Relaxed surfaces of BaCa9Ir20 (P-3m1)

Miller indices refer to the conventional cell with roughly a = 5.3 Å, c = 43.9 Å. A slab's termination, or an adsorbate's site, needn't be the most stable one. Unless it was free, the lattice is the bulk crystal's, which may come from another functional.

A (0001) slab with BaCaIr3 beyond the crystal's formula (Ba4Ca28Ir63), relaxed in r2SCAN:
95
Lattice="5.3267 0 0 -2.6634 4.6131 0 0 0 84.7419" pbc="T T F"
Ba 0 3.075 7.68
Ir 1.358 0.784 9.636
Ir 3.968 0.784 9.636
Ir 2.663 3.045 9.636
Ca 0 3.075 11.141
Ir 0 0 11.76
Ca 2.663 1.538 12.314
Ir 0 1.57 13.932
Ir -1.304 3.828 13.932
Ir 1.304 3.828 13.932
Ca 2.663 1.538 15.497
Ir 0 0 16.104
Ca 0 3.075 16.693
Ir 1.361 0.786 18.273
Ir 3.966 0.786 18.273
Ir 2.663 3.041 18.273
Ca 0 3.075 19.847
Ir 0 0 20.446
Ca 2.663 1.538 21.043
Ir 0 1.572 22.617
Ir -1.302 3.827 22.617
Ir 1.302 3.827 22.617
Ca 2.663 1.538 24.194
Ir 0 0 24.79
Ca 0 3.075 25.385
Ir 1.362 0.786 26.962
Ir 3.965 0.786 26.962
Ir 2.663 3.041 26.962
Ca 0 3.075 28.537
Ir 0 0 29.132
Ca 2.663 1.538 29.746
Ir 0 1.569 31.29
Ir -1.304 3.828 31.29
Ir 1.304 3.828 31.29
Ba 2.663 1.538 32.999
Ir 0 0 33.61
Ca 0 3.075 34.225
Ir 1.353 0.781 35.865
Ir 3.973 0.781 35.865
Ir 2.663 3.05 35.865
Ca 0 3.075 37.419
Ir 0 0 38.032
Ca 2.663 1.538 38.625
Ir 0 1.572 40.196
Ir -1.302 3.827 40.196
Ir 1.302 3.827 40.196
Ca 2.663 1.538 41.773
Ir 0 0 42.371
Ca 0 3.075 42.969
Ir 1.361 0.786 44.546
Ir 3.965 0.786 44.546
Ir 2.663 3.041 44.546
Ca 0 3.075 46.117
Ir 0 0 46.71
Ca 2.663 1.538 47.323
Ir 0 1.563 48.877
Ir -1.31 3.832 48.877
Ir 1.31 3.832 48.877
Ca 2.663 1.538 50.517
Ir 0 0 51.132
Ba 0 3.075 51.743
Ir 1.359 0.785 53.452
Ir 3.968 0.785 53.452
Ir 2.663 3.044 53.452
Ca 0 3.075 54.996
Ir 0 0 55.61
Ca 2.663 1.538 56.205
Ir 0 1.572 57.78
Ir -1.302 3.827 57.78
Ir 1.302 3.827 57.78
Ca 2.663 1.538 59.357
Ir 0 0 59.952
Ca 0 3.075 60.548
Ir 1.361 0.786 62.124
Ir 3.965 0.786 62.124
Ir 2.663 3.041 62.124
Ca 0 3.075 63.699
Ir 0 0 64.296
Ca 2.663 1.538 64.895
Ir 0 1.572 66.469
Ir -1.302 3.827 66.469
Ir 1.302 3.827 66.469
Ca 2.663 1.538 68.049
Ir 0 0 68.638
Ca 0 3.075 69.245
Ir 1.36 0.785 70.81
Ir 3.967 0.785 70.81
Ir 2.663 3.043 70.81
Ca 0 3.075 72.428
Ir 0 0 72.982
Ca 2.663 1.538 73.601
Ir 0 1.569 75.106
Ir -1.305 3.829 75.106
Ir 1.305 3.829 75.106
Ba 2.663 1.538 77.062

A (0001) slab with Ba2Ca6Ir15 beyond the crystal's formula (Ba4Ca24Ir55), relaxed in r2SCAN:
83
Lattice="5.3267 0 0 -2.6634 4.6131 0 0 0 75.8177" pbc="T T F"
Ba 2.663 1.538 7.563
Ir 0 1.568 9.518
Ir -1.305 3.829 9.518
Ir 1.305 3.829 9.518
Ca 2.663 1.538 11.023
Ir 0 0 11.642
Ca 0 3.075 12.196
Ir 1.359 0.785 13.814
Ir 3.967 0.785 13.814
Ir 2.663 3.043 13.814
Ca 0 3.075 15.38
Ir 0 0 15.986
Ca 2.663 1.538 16.576
Ir 0 1.571 18.155
Ir -1.303 3.828 18.155
Ir 1.303 3.828 18.155
Ca 2.663 1.538 19.731
Ir 0 0 20.329
Ca 0 3.075 20.925
Ir 1.361 0.786 22.501
Ir 3.965 0.786 22.501
Ir 2.663 3.041 22.501
Ca 0 3.075 24.075
Ir 0 0 24.671
Ca 2.663 1.538 25.285
Ir 0 1.569 26.83
Ir -1.304 3.829 26.83
Ir 1.304 3.829 26.83
Ba 2.663 1.538 28.538
Ir 0 0 29.147
Ca 0 3.075 29.763
Ir 1.354 0.781 31.403
Ir 3.973 0.781 31.403
Ir 2.663 3.05 31.403
Ca 0 3.075 32.957
Ir 0 0 33.569
Ca 2.663 1.538 34.163
Ir 0 1.572 35.733
Ir -1.302 3.827 35.733
Ir 1.302 3.827 35.733
Ca 2.663 1.538 37.311
Ir 0 0 37.909
Ca 0 3.075 38.507
Ir 1.361 0.786 40.084
Ir 3.965 0.786 40.084
Ir 2.663 3.041 40.084
Ca 0 3.075 41.655
Ir 0 0 42.248
Ca 2.663 1.538 42.861
Ir 0 1.563 44.415
Ir -1.31 3.832 44.415
Ir 1.31 3.832 44.415
Ca 2.663 1.538 46.055
Ir 0 0 46.67
Ba 0 3.075 47.28
Ir 1.359 0.785 48.988
Ir 3.968 0.785 48.988
Ir 2.663 3.044 48.988
Ca 0 3.075 50.533
Ir 0 0 51.147
Ca 2.663 1.538 51.743
Ir 0 1.572 53.317
Ir -1.302 3.827 53.317
Ir 1.302 3.827 53.317
Ca 2.663 1.538 54.893
Ir 0 0 55.488
Ca 0 3.075 56.087
Ir 1.361 0.786 57.663
Ir 3.966 0.786 57.663
Ir 2.663 3.042 57.663
Ca 0 3.075 59.242
Ir 0 0 59.832
Ca 2.663 1.538 60.438
Ir 0 1.57 62.004
Ir -1.304 3.828 62.004
Ir 1.304 3.828 62.004
Ca 2.663 1.538 63.622
Ir 0 0 64.176
Ca 0 3.075 64.795
Ir 1.358 0.784 66.299
Ir 3.968 0.784 66.299
Ir 2.663 3.045 66.299
Ba 0 3.075 68.255
